Relaxed structures: Fm-3m Ag(111) on P-3m1 Sc2C(0001)

9 cells of Ag(111) on 7 of Sc2C(0001), with [1-10] along [5-4-10]; the film is strained by +1.5% and +1.5% in the plane and −1.0% along its normal. The learned potential PET-MAD placed the film on the substrate, for up to three pairs of terminations. DFT then relaxed up to 6 Å on each side of the interface, with the rest of the substrate held and the rest of the film rigid, and the same atoms of each slab alone.

The interface (Ag45C21Sc42), relaxed in r2SCAN+rVV10:
108
Lattice="-1.6611 8.6314 0 -6.6444 -5.7543 0 0 0 38.4" pbc="T T F"
Sc -6.63 -1.926 6.529
Sc -3.307 -1.926 6.529
Sc -4.968 0.951 6.529
Sc -1.646 0.951 6.529
Sc -6.63 3.828 6.529
Sc -3.307 3.828 6.529
Sc -1.646 6.706 6.529
C -4.97 -2.884 7.693
C -6.631 -0.007 7.693
C -3.309 -0.007 7.693
C -8.292 2.87 7.693
C -4.97 2.87 7.693
C -1.648 2.87 7.693
C -3.309 5.747 7.693
Sc -6.629 -3.843 8.962
Sc -4.968 -0.966 8.962
Sc -1.645 -0.965 8.962
Sc -6.629 1.912 8.962
Sc -3.306 1.912 8.962
Sc -4.968 4.789 8.962
Sc -1.645 4.789 8.962
Sc -6.644 -1.918 11.983
Sc -3.322 -1.918 11.983
Sc -4.983 0.959 11.983
Sc -1.661 0.959 11.983
Sc -6.644 3.836 11.983
Sc -3.322 3.836 11.983
Sc -1.661 6.713 11.983
C -4.983 -2.877 13.218
C -6.644 0 13.218
C -3.322 0 13.218
C 0 0 13.218
C -4.983 2.877 13.218
C -1.661 2.877 13.218
C -3.322 5.754 13.218
Sc -6.644 -3.836 14.453
Sc -4.983 -0.959 14.453
Sc -1.661 -0.959 14.453
Sc -6.644 1.918 14.453
Sc -3.322 1.918 14.453
Sc -4.983 4.795 14.453
Sc -1.661 4.795 14.453
Sc -6.667 -1.877 17.604
Sc -3.349 -1.881 17.597
Sc -5.018 1 17.6
Sc -1.687 1.001 17.6
Sc -6.675 3.88 17.597
Sc -3.354 3.87 17.599
Sc -1.692 6.756 17.604
C -3.348 0.04 18.84
C -5.01 2.91 18.847
C -5.006 -2.832 18.852
C -6.674 0.044 18.862
C -0.035 0.039 18.851
C -1.683 2.909 18.854
C -3.352 5.785 18.853
Sc -4.997 -0.902 20.044
Sc -1.705 -0.932 20.044
Sc -3.341 1.944 20.047
Sc -6.682 1.977 20.049
Sc -5.017 4.815 20.047
Sc -1.688 4.818 20.023
Sc -6.647 -3.806 20.051
Ag -3.316 0.164 22.516
Ag -6.634 4.005 22.514
Ag -5.619 -1.862 22.608
Ag -5.991 1.046 22.608
Ag -1.244 2.119 22.59
Ag -3.919 3.178 22.575
Ag -4.394 6.035 22.569
Ag -2.093 7.887 22.579
Ag -1.654 5.033 22.732
Ag -6.649 -4.939 24.927
Ag -4.423 -3.063 24.928
Ag -2.202 -1.106 24.934
Ag -4.977 -0.213 24.945
Ag -2.813 1.739 24.938
Ag -5.549 2.702 24.929
Ag -7.221 -2.107 24.973
Ag -7.739 0.82 24.977
Ag -3.351 4.636 24.966
Ag -6.104 -3.388 27.247
Ag -3.89 -1.47 27.247
Ag -6.658 -0.511 27.247
Ag -1.675 0.448 27.247
Ag -4.443 1.407 27.247
Ag -7.212 2.366 27.247
Ag -2.228 3.325 27.247
Ag -4.997 4.284 27.247
Ag -2.782 6.202 27.247
Ag -5.55 -1.795 29.577
Ag -3.335 0.123 29.577
Ag -6.103 1.082 29.577
Ag -1.12 2.041 29.577
Ag -3.889 3 29.577
Ag -6.657 3.959 29.577
Ag -1.674 4.918 29.577
Ag -4.442 5.877 29.577
Ag -2.227 7.795 29.577
Ag -6.657 -4.988 31.909
Ag -4.442 -3.07 31.909
Ag -7.211 -2.111 31.909
Ag -2.227 -1.152 31.909
Ag -4.996 -0.193 31.909
Ag -7.764 0.767 31.909
Ag -2.781 1.725 31.909
Ag -5.549 2.685 31.909
Ag -3.335 4.603 31.909

The strained slab of Fm-3m Ag(111) alone (Ag45), relaxed in r2SCAN+rVV10:
45
Lattice="-1.6611 8.6314 0 -6.6444 -5.7543 0 0 0 22.4" pbc="T T F"
Ag -5.545 -1.747 6.545
Ag -6.098 1.13 6.549
Ag -1.113 2.088 6.547
Ag -3.884 3.049 6.548
Ag -6.651 4.005 6.55
Ag -1.67 4.963 6.546
Ag -4.438 5.925 6.548
Ag -2.223 7.842 6.55
Ag -3.331 0.171 6.55
Ag -6.647 -4.945 8.878
Ag -4.435 -3.025 8.876
Ag -7.205 -2.069 8.876
Ag -2.221 -1.108 8.879
Ag -4.99 -0.151 8.877
Ag -7.758 0.808 8.878
Ag -2.772 1.769 8.877
Ag -5.541 2.726 8.879
Ag -3.33 4.647 8.878
Ag -6.096 -3.348 11.193
Ag -3.882 -1.429 11.193
Ag -6.65 -0.47 11.193
Ag -1.667 0.489 11.193
Ag -4.435 1.448 11.193
Ag -7.204 2.407 11.193
Ag -2.221 3.366 11.193
Ag -4.989 4.325 11.193
Ag -2.774 6.243 11.193
Ag -5.542 -1.754 13.523
Ag -3.327 0.164 13.523
Ag -6.095 1.123 13.523
Ag -1.112 2.082 13.523
Ag -3.881 3.041 13.523
Ag -6.649 4 13.523
Ag -1.666 4.959 13.523
Ag -4.434 5.918 13.523
Ag -2.22 7.836 13.523
Ag -6.649 -4.947 15.854
Ag -4.434 -3.029 15.854
Ag -7.203 -2.07 15.854
Ag -2.219 -1.111 15.854
Ag -4.988 -0.152 15.854
Ag -7.756 0.807 15.854
Ag -2.773 1.766 15.854
Ag -5.541 2.725 15.854
Ag -3.327 4.643 15.854
